Relaxed structures: In0.5625Ga0.4375As/In0.5625Al0.25Ga0.1875As on InP(001)

Each layer is strained to the substrate's lattice, and an alloy is one quasirandom cell.

A superlattice of the two layers (Al6As48Ga15In27), relaxed in r2SCAN:
96
Lattice="8.3226 0 0 0 8.3226 0 0 0 35.4337" pbc="T T T"
In 8.289 4.195 0.724
Ga 4.205 4.202 0.8
In 4.198 8.289 0.846
In 8.279 8.28 0.785
As 2.16 4.268 2.169
As 6.173 4.165 2.285
As 2.061 8.216 2.34
As 6.256 0.005 2.455
In 2.088 2.138 3.713
Ga 6.233 2.142 3.734
Ga 2.09 6.181 3.699
Ga 6.235 6.19 3.719
As 0.002 6.136 5.064
As 4.16 6.15 5.077
As 4.265 2.178 5.187
As 8.219 2.186 5.174
Ga 4.195 4.201 6.578
Ga 8.289 4.199 6.577
In 4.196 8.289 6.595
In 8.282 8.287 6.597
As 2.08 4.17 7.888
As 6.244 4.268 8.003
As 2.087 0.01 8.102
As 6.229 8.22 8.217
In 6.232 2.145 9.576
In 2.099 2.158 9.571
In 2.097 6.183 9.566
Ga 6.235 6.18 9.569
As 8.22 6.21 11.001
As 0.006 2.098 11.119
As 4.272 6.124 11.057
As 4.165 2.206 11.177
Ga 4.206 4.204 12.602
In 4.198 8.29 12.553
In 8.281 8.279 12.608
In 8.29 4.194 12.652
As 2.206 4.269 14.033
As 6.125 4.165 14.147
As 2.105 8.217 14.101
As 6.211 0.004 14.214
In 2.147 2.101 15.528
Ga 6.18 2.102 15.545
Ga 2.146 6.223 15.514
Ga 6.186 6.228 15.533
As 0.007 6.203 16.776
As 8.221 2.115 16.885
As 4.164 6.239 16.993
As 4.271 2.084 17.103
Al 4.193 4.194 18.42
In 8.284 4.199 18.448
Al 4.193 8.29 18.405
In 8.284 8.284 18.35
As 2.165 0.001 19.769
As 2.193 4.159 19.83
As 6.12 4.266 19.945
As 6.151 8.215 19.885
In 2.133 2.055 21.382
In 6.192 2.057 21.383
In 2.125 6.265 21.376
Ga 6.187 6.265 21.379
As 8.213 6.246 22.768
As 0.001 2.082 22.886
As 4.265 6.345 22.907
As 4.162 1.972 23.028
In 4.195 4.196 24.407
In 8.275 4.203 24.408
Al 4.196 8.282 24.42
In 8.28 8.285 24.412
As 2.184 8.209 25.829
As 2.084 4.262 25.924
As 6.129 8.321 25.946
As 6.225 4.155 26.041
In 2.138 2.05 27.339
Ga 2.13 6.26 27.325
Ga 6.196 6.261 27.342
Al 6.195 2.055 27.351
As 0.004 6.276 28.603
As 8.22 2.045 28.704
As 4.161 6.245 28.79
As 4.278 2.073 28.897
Al 4.19 4.19 30.204
In 8.284 4.195 30.178
Al 4.189 8.29 30.218
In 8.284 8.285 30.265
As 2.199 0 31.635
As 2.173 4.16 31.586
As 6.14 4.265 31.7
As 6.109 8.216 31.749
In 2.149 2.099 33.192
In 6.18 2.097 33.195
In 2.138 6.224 33.188
Ga 6.178 6.223 33.188
As 8.214 6.254 34.555
As 0.004 2.06 34.672
As 4.268 6.157 34.738
As 4.164 2.174 34.857
